Relaxed structures: amorphous Al89La11 oxide

A learned potential made each cell by melting and quenching, and DFT then relaxed it at 0 K.

A cell of the glass, with its volume free (Al35La5O60), relaxed in r2SCAN+rVV10:
100
Lattice="10.4417 0 0 0 10.4417 0 0 0 10.4417" pbc="T T T"
Al 8.267 3.206 0.167
Al 7.87 9.195 0.231
O 6.424 3.025 0.419
O 0.601 0.896 0.488
O 8.15 1.383 0.497
Al 6.299 1.144 0.636
Al 1.432 6.776 0.626
Al 8.739 6.375 0.671
O 4.035 8.462 0.698
O 7.831 4.899 0.817
O 6.511 9.865 1.096
O 9.8 3.354 1.217
Al 1.133 3.643 1.229
La 2.671 10.357 1.161
O 4.671 4.801 1.28
Al 9.55 0.759 1.36
O 9.213 9.444 1.427
O 1.945 5.255 1.466
O 4.761 1.399 1.588
Al 6.343 4.507 1.791
O 1.251 8.134 1.821
O 2.352 2.475 1.87
O 8.958 6.961 2.342
Al 3.447 5.213 2.418
La 5.401 8.239 2.628
Al 10.042 8.349 2.674
Al 9.542 3.245 2.942
O 6.458 6.016 2.891
O 9.456 1.487 3.016
Al 4.888 2.265 3.108
O 6.301 3.258 3.111
O 3.496 6.773 3.139
O 3.254 9.431 3.179
O 0.712 3.759 3.351
Al 2.218 7.95 3.453
O 3.664 3.762 3.602
Al 8.049 6.067 3.583
Al 2.066 2.669 3.655
O 8.61 4.394 3.832
O 0.548 7.326 4.039
O 9.99 9.533 4.075
O 2.006 1.049 4.35
O 4.831 1.094 4.422
Al 9.219 0.621 4.58
O 7.036 8.94 4.571
O 7.524 1.023 4.865
Al 3.292 10.274 4.863
Al 6.099 10.396 5.143
O 8.493 6.661 5.17
Al 3.436 4.379 5.328
O 2.136 8.749 5.273
O 4.668 9.136 5.287
La 0.16 5.216 5.415
O 2.442 5.789 5.357
Al 0.261 8.523 5.446
O 2.111 3.25 5.485
La 6.96 3.253 5.504
O 10.198 1.451 5.834
Al 7.851 8.115 5.88
Al 1.578 1.667 6.122
O 4.965 4.432 6.098
Al 2.494 7.255 6.295
O 9.244 9.108 6.5
O 2.994 0.63 6.639
O 9.022 3.851 6.556
O 0.787 7.414 6.81
O 4.106 6.974 6.9
Al 5.055 8.534 6.925
O 5.738 10.438 6.986
O 6.693 7.854 7.208
O 7.727 1.818 7.407
Al 9.485 2.234 7.463
O 1.104 2.555 7.689
Al 4.87 5.432 7.661
O 0.611 5.249 7.89
Al 8.477 4.702 8.006
O 6.701 5.038 7.956
Al 3.975 0.351 8.147
Al 6.829 0.621 8.217
Al 9.497 9.644 8.227
O 3.491 4.391 8.287
O 8.767 6.407 8.271
O 10.126 0.81 8.433
Al 1.742 4.091 8.377
O 4.088 9.047 8.372
Al 0.14 6.867 8.575
Al 6.995 6.809 8.689
O 9.012 3.399 9.037
O 7.861 9.834 8.983
O 5.222 6.596 9.125
O 10.362 8.521 9.133
O 2.809 1.019 9.34
O 5.48 1.057 9.308
Al 1.07 1.569 9.324
O 2.287 7.002 9.566
Al 3.905 7.711 9.577
O 1.545 3.321 9.967
La 4.12 3.097 10.212
O 7.579 7.479 10.337
O 10.329 6.251 10.428
